Relaxed structures: amorphous SiO2/HfO2 with an oxide layer of 75% Gd and 25% Ti

Each slab has the added oxide between SiO2 below and HfO2 above. Learned potentials melted, quenched and relaxed it. DFT then relaxed only its middle, for up to 12 steps.

A slab (Gd6Hf24O109Si24Ti2), relaxed in r2SCAN:
165
Lattice="10.5 0 0 0 10.5 0 0 0 29" pbc="T T F"
O 3.78 10.468 5.114
O 1.109 0.936 5.193
O 9.047 0.356 5.403
O 6.567 9.819 5.373
O 8.426 7.992 5.531
Si 2.573 0.771 5.873
Si 8.095 9.594 5.905
Si 10.237 1.318 6.028
O 10.096 2.97 6.038
O 6.473 6.124 6.03
Si 5.128 10.182 6.038
O 3.135 2.263 6.212
O 8.878 5.301 6.277
Si 7.968 6.648 6.387
O 5.051 3.951 6.557
O 5.435 1.147 6.72
O 4.681 8.892 6.923
Si 4.541 2.48 7.008
Si 9.962 4.317 7
Si 5.628 5.337 7.18
O 0.673 5.413 7.279
O 2.347 10.496 7.309
O 8.275 9.634 7.518
O 10.433 0.871 7.582
O 2.32 7.533 7.698
O 4.578 6.407 7.788
Si 3.906 7.888 7.937
O 7.896 7.128 7.956
Si 0.96 6.769 8.173
O 10.276 7.886 8.161
Si 1.273 0.52 8.413
O 9.624 3.639 8.447
O 6.603 4.826 8.379
Si 8.754 8.41 8.47
O 4.354 2.448 8.615
O 1.916 1.811 9.219
O 3.971 8.306 9.469
O 1.068 9.968 9.629
Si 3.182 2.703 9.688
O 2.571 4.229 9.722
O 1.049 6.285 9.711
Si 9.416 3.234 9.979
Si 6.951 4.806 9.964
O 8.399 8.598 10.027
O 7.863 3.528 10.309
O 9.641 1.69 10.376
O 7.873 6.04 10.478
Si 1.377 4.946 10.568
O 0.004 4.129 10.803
O 5.533 4.692 10.821
Gd 4.021 6.797 10.978
Si 7.578 7.564 11.011
O 3.913 2.591 11.133
O 6.028 7.704 11.186
Si 1.329 9.806 11.239
O 1.526 8.289 11.687
O 2.613 0.167 11.754
Si 9.448 1.115 11.903
Si 4.979 3.541 11.955
O 1.882 5.531 11.966
O 0.005 10.389 12.031
O 7.911 0.607 12.086
O 5.226 0.383 12.163
O 8.483 7.685 12.428
O 6.28 2.695 12.454
Gd 0.27 6.865 12.746
Si 6.538 1.111 12.774
Si 3.763 0.324 12.876
O 9.734 2.338 12.922
O 4.311 6.942 13.127
O 4.327 4.288 13.165
O 6.456 8.744 13.752
O 3.908 9.47 13.802
Si 4.888 8.19 13.9
Si 8.028 8.264 13.941
O 3.458 1.478 13.96
O 6.556 0.933 14.395
O 10.142 5.1 14.36
O 8.936 9.471 14.443
Ti 10.306 2.983 14.562
O 0.99 7.486 14.723
O 0.686 1.403 14.995
Gd 4.618 5.461 14.969
O 8.167 7.033 14.953
O 6.631 4.733 15.233
O 1.586 3.718 15.253
O 4.966 7.734 15.448
O 8.779 3.205 15.527
Gd 0.402 9.646 15.483
Hf 2.627 1.91 15.713
Hf 1.169 5.684 15.655
Gd 6.376 2.618 15.759
Hf 8.438 5.265 15.837
Gd 5.926 9.771 15.99
O 4.207 3.44 16.194
O 2.205 0.04 16.461
O 2.966 5.915 16.533
O 4.538 0.897 16.771
O 10.476 5.627 17.163
O 7.104 1.621 17.546
O 10.087 9.381 17.54
O 7.302 9.343 17.55
O 9.964 1.671 17.676
O 7.869 5.374 17.683
O 4.751 8.771 17.776
O 2.17 2.607 17.887
Hf 3.526 4.126 17.987
O 5.036 5.614 17.959
Hf 8.602 0.293 18.15
Hf 3.388 10.293 18.079
Ti 3.736 7.124 18.174
O 2.267 8.348 18.298
O 2.358 5.535 18.929
Hf 0.666 1.923 19.136
Hf 0.412 5.504 19.169
Hf 6.661 5.457 19.208
Hf 0.607 9.056 19.237
O 1.863 0.228 19.309
Hf 6.224 8.96 19.321
Hf 6.173 1.973 19.37
O 4.552 3.356 19.491
O 4.702 0.241 19.645
O 7.196 7.315 19.603
O 7.297 0.225 19.723
O 7.208 3.585 19.652
O 10.291 3.713 19.691
O 10.209 7.266 19.712
O 9.9 0.204 19.779
O 4.48 7.348 19.789
O 0.612 1.966 21.384
O 5.864 1.967 21.389
O 0.615 5.462 21.382
O 5.864 5.468 21.39
O 0.614 8.963 21.384
O 5.867 8.963 21.388
O 3.339 1.969 21.586
O 8.585 1.967 21.577
O 3.337 5.47 21.584
O 8.587 5.47 21.577
O 3.337 8.971 21.586
O 8.589 8.967 21.578
Hf 4.453 0.219 21.877
Hf 9.702 0.219 21.866
Hf 4.453 3.721 21.874
Hf 9.701 3.718 21.863
Hf 4.451 7.221 21.876
Hf 9.703 7.218 21.864
Hf 1.866 1.968 22.97
Hf 7.119 1.966 22.971
Hf 1.865 5.466 22.97
Hf 7.12 5.468 22.971
Hf 1.864 8.967 22.971
Hf 7.121 8.965 22.971
O 0.573 0.218 23.339
O 5.827 0.217 23.346
O 0.572 3.719 23.338
O 5.825 3.721 23.347
O 0.571 7.218 23.339
O 5.825 7.223 23.346
O 3.012 0.219 23.401
O 8.268 0.217 23.393
O 3.013 3.718 23.398
O 8.266 3.718 23.39
O 3.011 7.218 23.399
O 8.268 7.216 23.395

A slab (Gd6Hf24O109Si24Ti2), relaxed in r2SCAN:
165
Lattice="10.5 0 0 0 10.5 0 0 0 29" pbc="T T F"
O 0.8 4.905 5.128
O 2.121 7.28 5.112
O 3.674 9.359 5.417
O 4.831 1.484 5.521
O 0.813 2.128 5.473
O 10.127 7.461 5.483
O 3.021 3.514 5.588
Si 0.868 6.426 5.695
O 6.137 9.443 5.752
Si 1.425 3.586 5.876
O 0.05 10.174 5.886
Si 4.831 10.38 5.995
Si 3.241 7.932 6.083
Si 4.372 2.923 6.277
O 5.405 4.219 6.261
O 4.287 6.705 6.268
Si 9.913 8.779 6.436
O 6.742 6.724 6.504
Si 0.687 0.964 6.623
Si 6.857 8.357 6.748
O 8.355 8.876 6.666
Si 5.452 5.758 6.875
O 1.055 6.288 7.314
O 2.126 0.716 7.365
O 1.073 3.748 7.451
O 2.691 8.242 7.601
O 4.603 10.493 7.588
O 10.264 1.556 7.847
O 4.023 2.496 7.82
O 0.096 8.623 7.898
Si 3.498 0.993 8.218
Si 1.317 7.613 8.204
O 6.269 8.581 8.234
O 5.309 5.519 8.481
Si 0.381 2.865 8.606
O 1.687 2.752 9.577
O 9.788 3.498 9.645
O 1.53 7.187 9.713
Si 6.367 8.033 9.749
O 3.467 0.772 9.813
O 7.736 7.133 9.829
O 3.279 5.001 10.03
Si 4.804 5.528 10
O 5.136 7.113 10.363
Si 2.265 3.865 10.64
O 6.591 9.308 10.749
O 7.718 2.954 10.972
O 5.636 4.535 10.973
Si 1.074 7.71 11.145
Si 3.855 1.46 11.225
Si 9.162 3.71 11.162
Si 8.582 6.85 11.177
O 9.975 7.639 11.2
O 5.43 1.775 11.272
O 1.554 9.258 11.254
O 8.781 5.3 11.419
O 1.141 4.527 11.517
O 3.154 2.861 11.582
Si 6.259 3.158 11.61
Si 7.265 9.255 12.226
O 3.3 0.416 12.395
O 1.802 6.948 12.354
O 7.697 7.603 12.385
O 8.551 10.215 12.402
O 9.697 3.224 12.622
Si 1.871 10.11 12.573
O 0.592 0.489 12.956
O 6.333 3.291 13.21
O 6.201 9.414 13.405
Si 9.704 10.305 13.58
Gd 1.124 4.489 13.741
O 4.044 7.288 13.734
Si 2.46 7.415 13.783
O 2.294 9.117 13.837
Gd 6.203 7.088 14.249
O 10.046 8.867 14.156
Gd 8.42 3.043 14.493
Gd 4.399 9.866 14.523
O 3.384 3.79 14.589
O 9.236 0.82 14.761
O 1.543 6.626 14.834
Ti 5.239 3.707 14.916
O 9.741 4.982 15.098
O 6.285 5.123 15.053
O 0.947 2.983 15.358
O 4.108 1.239 15.533
O 6.515 2.328 15.55
Gd 9.947 7.423 15.809
O 7.746 7.686 15.809
O 5.121 8.332 15.868
Hf 2.719 2.623 16.293
O 9.139 2.637 16.588
Hf 10.038 0.796 16.75
O 4.766 3.62 16.804
Ti 5.496 1.679 16.936
Hf 10.377 4.155 16.888
O 1.454 1.008 17.119
Hf 6.487 8.328 17.205
O 6.243 0.002 17.278
O 9.795 9.334 17.339
O 1.819 3.94 17.564
O 9.99 6.053 17.589
O 3.751 1.758 18.014
O 6.141 6.574 18.192
O 2.727 9.241 18.547
O 6.381 2.177 18.618
O 9.548 1.024 18.682
Gd 6.036 4.359 18.745
O 2.596 6.171 18.741
O 9.549 3.879 18.864
Hf 2.534 0.602 19.1
O 6.012 8.958 19.085
O 8.366 7.8 19.406
Hf 9.676 9.364 19.438
Hf 6.16 0.376 19.491
Hf 2.482 4.362 19.458
Hf 9.615 6.104 19.522
O 1.469 2.419 19.699
O 0.42 7.722 19.755
Hf 2.559 7.77 19.798
Hf 10.071 2.394 19.998
O 4.381 4.561 20.07
Hf 6.288 7.292 20.107
O 4.298 0.293 20.214
O 7.678 5.44 20.182
O 0.812 10.412 20.218
O 0.786 5.079 20.285
O 7.945 10.415 20.254
O 4.39 7.322 20.459
O 2.615 3.682 21.803
O 6.112 3.684 21.805
O 9.613 3.678 21.807
O 2.614 8.93 21.819
O 6.112 8.931 21.82
O 9.613 8.927 21.818
O 2.614 0.956 22.007
O 6.117 0.956 22.009
O 9.614 0.951 22.012
O 2.613 6.208 22.004
O 6.119 6.208 22.009
O 9.616 6.206 22.005
Hf 0.864 5.093 22.289
Hf 4.365 5.096 22.289
Hf 7.867 5.094 22.293
Hf 0.866 10.342 22.303
Hf 4.364 10.343 22.303
Hf 7.863 10.341 22.305
Hf 2.615 2.432 23.389
Hf 6.115 2.432 23.39
Hf 9.615 2.427 23.391
Hf 2.615 7.675 23.398
Hf 6.117 7.677 23.4
Hf 9.616 7.674 23.398
O 0.865 1.284 23.821
O 4.365 1.285 23.82
O 7.865 1.282 23.825
O 0.867 3.722 23.76
O 4.361 3.724 23.76
O 7.861 3.721 23.762
O 0.864 6.528 23.82
O 4.365 6.529 23.819
O 7.87 6.528 23.823
O 0.865 8.969 23.774
O 4.363 8.969 23.774
O 7.86 8.968 23.776

A slab (Gd6Hf24O109Si24Ti2), relaxed in r2SCAN:
165
Lattice="10.5 0 0 0 10.5 0 0 0 29" pbc="T T F"
O 8.537 1.519 5.201
O 7.627 9.33 5.237
O 7.318 6.586 5.303
O 9.685 7.836 5.433
O 0.241 3.421 5.543
O 8.149 4.062 5.476
O 1.026 5.926 5.707
O 5.529 4.662 5.848
Si 7.677 0.293 5.931
Si 9.214 2.897 5.86
Si 8.112 7.9 5.867
Si 7.079 5.138 6.037
O 2.837 4.144 6.095
Si 1.261 4.443 6.345
Si 0.442 7.311 6.285
O 6.146 0.677 6.365
O 1.574 8.473 6.551
Si 4.309 4.074 6.773
O 4.557 2.524 7.085
O 8.451 0.153 7.349
O 9.367 2.627 7.458
O 7.882 7.853 7.488
O 7.405 5.312 7.629
Si 5.653 1.527 7.684
O 10.353 6.924 7.736
O 3.285 7.091 7.849
Si 2.449 8.462 7.935
O 0.984 4.418 7.964
Si 8.473 1.536 8.218
O 4.376 4.827 8.208
O 7.002 2.208 8.287
O 3.362 9.729 8.283
Si 7.291 6.694 8.477
O 5.745 7.101 8.625
Si 4.351 6.326 8.784
O 5.098 0.815 9.039
Si 0.06 7.562 9.212
O 1.46 8.376 9.21
O 9.254 0.999 9.521
Si 0.725 4.694 9.516
O 9.48 8.677 9.63
Si 4.036 10.274 9.638
O 0.237 6.176 10.023
O 7.828 6.387 9.986
O 10.15 3.632 10.125
O 2.131 4.493 10.32
O 3.93 6.606 10.357
Si 9.398 10.141 10.392
O 4.703 9.103 10.538
O 2.841 0.387 10.556
O 0.328 10.18 11.229
Si 4.014 7.882 11.403
O 8.214 10.096 11.434
Si 7.748 6.003 11.607
Si 1.899 10.095 11.639
Si 9.819 3.7 11.716
O 2.488 8.527 11.806
Si 2.228 4.478 11.93
O 9.046 5.072 11.991
O 6.445 5.162 12.1
O 8.958 2.431 12.256
O 0.825 3.702 12.444
O 3.387 3.508 12.473
O 7.801 7.319 12.543
O 2.253 5.891 12.725
O 4.6 7.566 12.836
O 0.248 7.815 12.947
O 2.047 0.246 13.081
Gd 5.561 3.505 13.242
Gd 8.947 9.134 13.176
Ti 1.716 7.392 13.619
Si 8.709 2.072 13.846
Gd 2.135 2.168 13.936
O 8.205 0.578 14.241
Gd 6.226 6.915 14.244
O 7.525 3.028 14.394
O 10.211 2.262 14.461
O 4.137 2.529 14.901
O 5.438 4.778 14.936
O 7.682 8.664 14.981
O 0.748 6.34 15.092
O 10.287 9.276 15.305
O 7.876 6.004 15.461
O 2.302 8.663 15.459
O 1.847 3.83 15.801
O 1.548 0.818 15.861
Si 1.149 9.736 16.029
Ti 7.691 10.202 16.019
Si 1.585 5.421 16.111
O 3.135 5.934 16.11
Gd 9.336 7.313 16.108
O 5.346 7.778 16.098
Hf 4.055 3.963 16.253
Hf 0.087 2.19 16.433
Gd 7.318 4.155 16.381
O 9.651 3.972 16.534
O 6.099 0.072 16.64
Hf 3.692 7.944 16.829
O 9.191 0.888 16.911
O 5.371 5.038 17.506
O 8.238 9.007 17.533
O 1.057 5.722 17.649
O 6.186 2.441 17.676
O 0.939 9.552 17.692
O 3.555 2.638 17.79
O 3.68 9.653 17.965
Hf 4.825 0.98 18.12
O 9.041 6.394 18.221
O 0.726 2.76 18.263
Hf 9.917 4.511 18.433
O 8.111 3.996 18.66
O 3.452 7.032 18.678
Hf 9.585 10.379 18.794
Hf 7.873 7.737 19.05
Hf 5.008 5.699 19.267
Hf 7.084 2.542 19.527
Hf 2.334 2.775 19.479
Hf 2.193 9.753 19.484
O 3.218 0.998 19.639
O 8.584 1.278 19.561
O 3.258 4.611 19.63
Hf 1.89 6.17 19.583
O 6.019 7.424 19.743
O 5.799 0.975 19.847
O 0.708 0.534 19.899
O 9.162 8.786 19.871
O 0.693 4.523 20.044
O 1.22 7.968 20.008
O 5.944 4.219 20.111
O 7.299 9.639 21.649
O 2.054 2.624 21.671
O 7.302 2.628 21.65
O 2.053 6.128 21.674
O 7.3 6.133 21.653
O 2.054 9.63 21.672
O 4.773 2.631 21.854
O 10.027 2.625 21.858
O 4.77 6.132 21.851
O 10.027 6.129 21.861
O 4.771 9.632 21.852
O 10.027 9.628 21.856
Hf 5.89 0.882 22.133
Hf 5.888 4.382 22.134
Hf 5.888 7.883 22.132
Hf 0.645 0.877 22.153
Hf 0.642 4.377 22.156
Hf 0.643 7.88 22.155
Hf 8.55 2.626 23.239
Hf 8.55 6.13 23.24
Hf 8.55 9.63 23.238
Hf 3.309 2.628 23.253
Hf 3.309 6.129 23.253
Hf 3.309 9.63 23.254
O 2.014 0.881 23.63
O 7.258 0.886 23.61
O 2.012 4.379 23.63
O 7.257 4.384 23.607
O 2.013 7.881 23.63
O 7.257 7.889 23.603
O 4.458 0.878 23.671
O 9.7 0.876 23.672
O 4.456 4.381 23.668
O 9.696 4.377 23.671
O 4.457 7.879 23.669
O 9.697 7.88 23.673

A slab (Gd6Hf24O109Si24Ti2), relaxed in r2SCAN:
165
Lattice="10.5 0 0 0 10.5 0 0 0 29" pbc="T T F"
O 0.289 7.352 5.199
O 8.168 8.371 5.198
O 5.524 9.154 5.329
O 7.539 0.433 5.358
O 8.546 5.795 5.407
O 2.95 8.216 5.404
O 7.878 3.098 5.733
Si 9.219 7.242 5.732
Si 7.068 9.426 5.799
O 3.415 0.221 6.06
O 9.895 1.526 6.126
O 10.325 4.081 6.104
Si 1.636 7.568 6.125
Si 4.06 9.236 6.059
Si 8.265 1.59 6.235
Si 8.732 4.411 6.226
O 1.94 2.366 6.253
Si 0.412 2.685 6.669
O 2.099 6.208 6.898
Si 2.875 1.327 7.103
O 9.375 7.399 7.349
O 1.203 8.597 7.315
O 7.112 9.356 7.431
O 4.313 8.902 7.61
O 4.19 2.051 7.749
O 7.849 1.303 7.813
O 8.316 4.594 7.77
Si 10.303 8.498 8.113
O 9.588 9.929 8.063
O 1.874 0.763 8.293
O 0.317 2.795 8.298
O 5.764 4.244 8.299
O 3.12 4.274 8.323
Si 2.657 5.803 8.373
Si 8.041 10.284 8.399
Si 4.426 3.384 8.652
O 3.954 6.67 8.829
Si 7.329 4.199 9.014
Si 3.985 8.295 9.075
Si 0.848 1.642 9.281
O 1.374 5.896 9.304
O 7.661 2.781 9.741
O 0.015 8.248 9.705
O 2.582 8.694 9.789
O 7.759 0.016 9.959
O 9.981 1.191 10.055
O 5.099 8.844 10.106
O 4.321 3.034 10.253
O 7.651 5.158 10.333
Si 8.378 1.528 10.455
O 1.785 2.156 10.462
Si 1.298 8.399 10.734
Si 1.247 5.553 10.877
O 10.253 4.968 11.006
Si 2.965 2.97 11.197
O 2.459 4.548 11.287
Si 8.786 5.438 11.512
O 1.421 6.999 11.581
Si 5.157 8.679 11.729
O 8.631 7.034 11.791
O 0.994 9.582 11.773
O 8.266 1.414 12.013
O 6.755 8.722 12.07
O 4.364 7.367 12.176
Gd 9.221 9.947 12.288
O 3.166 2.267 12.6
O 4.579 9.96 12.61
Si 7.601 7.622 12.945
O 8.745 4.793 13.019
Gd 4.502 5.551 13.3
Gd 2.044 0.496 13.371
O 6.614 6.541 13.589
O 10.278 0.516 13.726
O 2.646 4.683 13.921
O 8.486 8.529 13.938
Si 4.987 10.257 14.19
O 5.97 1.044 14.392
Si 9.424 5.231 14.463
O 10.241 6.624 14.515
O 3.571 0.054 14.924
O 1.433 1.842 15.042
Ti 1.754 3.638 14.998
O 10.498 4.121 14.971
O 5.525 9.02 15.092
O 4.754 5.583 15.488
Hf 10.078 1.038 15.628
O 8.214 5.348 15.559
Gd 6.435 7.105 15.816
O 8.225 0.15 15.886
Ti 6.97 1.551 15.858
O 8.529 2.592 15.909
Hf 10.01 7.938 16.019
O 0.586 9.706 15.973
O 6.145 3.252 16.55
O 2.517 3.834 16.687
O 8.238 7.802 16.739
Gd 4.394 9.935 17.067
Hf 7.928 4.171 17.179
Hf 4.554 4.587 17.185
O 0.174 6.56 17.418
O 6.238 0.841 17.527
O 2.74 0.821 17.729
O 10.231 1.094 17.721
O 6.353 5.575 17.71
O 9.875 3.906 17.86
O 5.903 8.39 17.946
O 2.876 8.668 17.917
Hf 1.179 4.83 18.002
O 3.06 5.802 17.953
O 9.959 8.957 18.016
Gd 7.872 9.736 18.007
Hf 1.206 9.933 18.221
O 4.579 3.166 18.812
O 7.825 3.141 18.947
Hf 9.845 2.286 19.227
Hf 6.265 1.935 19.305
Hf 2.933 1.966 19.304
O 1.323 3.233 19.267
Hf 6.582 6.992 19.295
Hf 2.82 7.231 19.326
Hf 9.879 7.389 19.332
O 8.084 8.335 19.647
O 8.114 0.812 19.728
O 1.153 5.932 19.744
O 8.307 5.886 19.68
O 1.155 8.463 19.69
O 1.181 0.734 19.812
O 4.636 0.732 19.792
O 4.686 6.4 19.833
O 2.923 1.92 21.409
O 6.42 1.917 21.407
O 9.923 1.915 21.407
O 2.916 7.168 21.403
O 6.423 7.166 21.405
O 9.925 7.165 21.405
O 2.921 4.642 21.598
O 6.423 4.64 21.599
O 9.922 4.637 21.594
O 2.923 9.894 21.6
O 6.422 9.89 21.597
O 9.922 9.89 21.596
Hf 1.173 0.51 21.89
Hf 4.673 0.511 21.891
Hf 8.173 0.508 21.889
Hf 1.171 5.76 21.887
Hf 4.672 5.758 21.886
Hf 8.174 5.757 21.887
Hf 2.922 3.175 22.991
Hf 6.422 3.173 22.99
Hf 9.922 3.173 22.989
Hf 2.921 8.422 22.987
Hf 6.422 8.423 22.987
Hf 9.922 8.422 22.988
O 1.172 1.882 23.363
O 4.673 1.883 23.364
O 8.172 1.881 23.359
O 1.17 4.324 23.416
O 4.671 4.324 23.416
O 8.174 4.324 23.417
O 1.172 7.131 23.361
O 4.668 7.133 23.354
O 8.174 7.131 23.357
O 1.171 9.573 23.417
O 4.673 9.573 23.416
O 8.171 9.572 23.416

A slab (Gd6Hf24O109Si24Ti2), relaxed in r2SCAN:
165
Lattice="10.5 0 0 0 10.5 0 0 0 29" pbc="T T F"
O 8.62 4.161 5.225
O 5.714 4.137 5.417
O 0.747 5.16 5.383
O 2.702 7.331 5.511
O 5.277 7.773 5.697
O 3.892 2.138 5.845
O 7.341 6.293 5.834
Si 7.195 4.681 5.895
Si 10.064 4.243 6.045
O 3.81 9.864 6.022
O 3.202 4.806 6.133
Si 2.022 5.938 6.1
Si 4.367 3.67 6.268
Si 3.845 8.242 6.265
O 0.061 2.708 6.394
O 7.486 8.92 6.483
Si 6.628 7.547 6.551
O 9.301 0.423 6.663
Si 3.911 0.792 6.803
Si 8.727 9.537 7.314
O 7.202 4.192 7.433
O 9.757 8.275 7.396
Si 9.943 1.676 7.518
O 9.688 4.899 7.496
O 1.394 6.51 7.482
O 2.667 0.768 7.814
O 5.21 1.019 7.799
O 4.679 3.568 7.857
O 3.847 7.892 7.869
O 6.277 7.185 8.118
Si 0.535 7.675 8.203
Si 8.517 4.153 8.353
O 1.433 8.998 8.447
O 8.979 2.593 8.47
O 0.371 0.977 8.649
Si 5.148 2.332 8.786
O 8.257 10.079 8.765
Si 1.675 0.043 8.851
Si 4.896 7.31 8.975
O 4.103 5.967 9.427
O 6.58 2.626 9.536
O 8.176 5.08 9.608
O 0.046 7.177 9.695
O 4.185 1.952 10.028
O 2.12 3.938 10.106
O 5.149 8.362 10.155
O 2.063 0.09 10.418
Si 3.097 5.154 10.411
Si 8.607 10.007 10.379
O 10.145 9.767 10.875
O 8.008 0.881 10.997
Si 7.203 2.273 11.008
O 7.905 8.703 11.047
Si 8.361 5.064 11.191
O 1.993 6.186 11.152
Si 0.434 6.685 11.185
O 9.98 5.298 11.424
Si 0.847 0.194 11.516
Si 4.504 1.521 11.554
O 0.183 1.624 11.553
O 8.09 3.519 11.607
O 4.18 4.785 11.585
Si 4.686 8.849 11.633
O 4.652 10.452 11.752
Gd 0.829 3.505 11.937
O 7.556 6.251 11.915
O 5.946 2.128 12.002
O 3.326 8.243 12.073
Si 7.436 7.84 12.322
O 3.458 2.339 12.513
O 0.339 7.398 12.618
O 5.897 8.317 12.634
Si 3.881 3.902 12.919
O 1.555 10.434 12.972
O 2.383 4.462 13.386
Gd 2.519 6.912 13.451
O 8.072 8.096 13.781
O 5.067 4.167 13.913
O 10.245 3.015 14.153
O 10.142 10.137 14.832
Ti 1.596 10.306 14.794
O 4.343 7.706 14.854
O 1.63 8.415 14.943
Gd 9.869 7.832 15.058
Hf 9.508 1.518 15.217
Gd 6.23 8.58 15.23
Gd 1.4 4.021 15.423
O 3.366 0.079 15.568
O 7.612 0.931 15.57
O 2.827 5.959 15.634
Gd 4.923 5.277 15.721
O 0.237 5.959 15.783
O 1.026 1.346 15.94
O 3.512 3.094 15.977
O 6.804 6.582 15.963
Hf 3.016 7.819 16.439
Ti 3.692 1.528 16.751
O 9.372 2.023 17.216
O 6.188 9.648 17.219
O 9.117 7.354 17.337
O 1.696 9.449 17.42
O 1.41 4.252 17.548
O 5.951 4.548 17.506
Hf 7.396 0.72 17.554
O 4.647 7.583 17.61
O 5.306 1.739 17.719
O 9.034 4.725 17.674
Hf 7.446 5.941 17.744
O 9.148 10.064 17.684
Hf 0.467 0.665 17.915
Hf 0.248 5.945 17.867
O 2.095 6.912 18.017
O 2.469 1.592 18.19
O 7.434 2.14 19.028
Hf 5.71 3.34 19.049
Hf 5.565 8.745 18.97
Hf 9.108 3.272 19.081
O 7.176 7.404 19.077
Hf 8.955 8.58 19.061
Hf 1.957 3.314 19.155
Hf 1.834 8.515 19.204
O 0.256 2.07 19.346
O 0.081 7.372 19.383
O 3.82 4.085 19.501
O 0.266 4.627 19.64
O 7.318 4.601 19.607
O 3.738 9.457 19.563
O 0.325 9.883 19.602
O 7.266 9.912 19.551
O 2.027 3.366 21.227
O 5.525 3.372 21.224
O 9.034 3.366 21.227
O 2.03 8.616 21.235
O 5.529 8.62 21.232
O 9.038 8.615 21.235
O 2.026 0.644 21.43
O 5.527 0.646 21.424
O 9.03 0.642 21.428
O 2.028 5.894 21.427
O 5.53 5.898 21.42
O 9.03 5.895 21.424
Hf 0.279 4.781 21.712
Hf 3.779 4.784 21.708
Hf 7.279 4.785 21.707
Hf 0.279 10.03 21.721
Hf 3.776 10.032 21.717
Hf 7.277 10.033 21.716
Hf 2.027 2.121 22.815
Hf 5.526 2.122 22.809
Hf 9.028 2.119 22.813
Hf 2.03 7.367 22.819
Hf 5.531 7.368 22.814
Hf 9.032 7.366 22.818
O 0.276 0.973 23.243
O 3.778 0.976 23.239
O 7.276 0.975 23.237
O 0.277 3.415 23.188
O 3.776 3.416 23.183
O 7.276 3.415 23.179
O 0.279 6.22 23.24
O 3.783 6.221 23.236
O 7.28 6.222 23.235
O 0.283 8.662 23.197
O 3.778 8.664 23.191
O 7.281 8.664 23.188
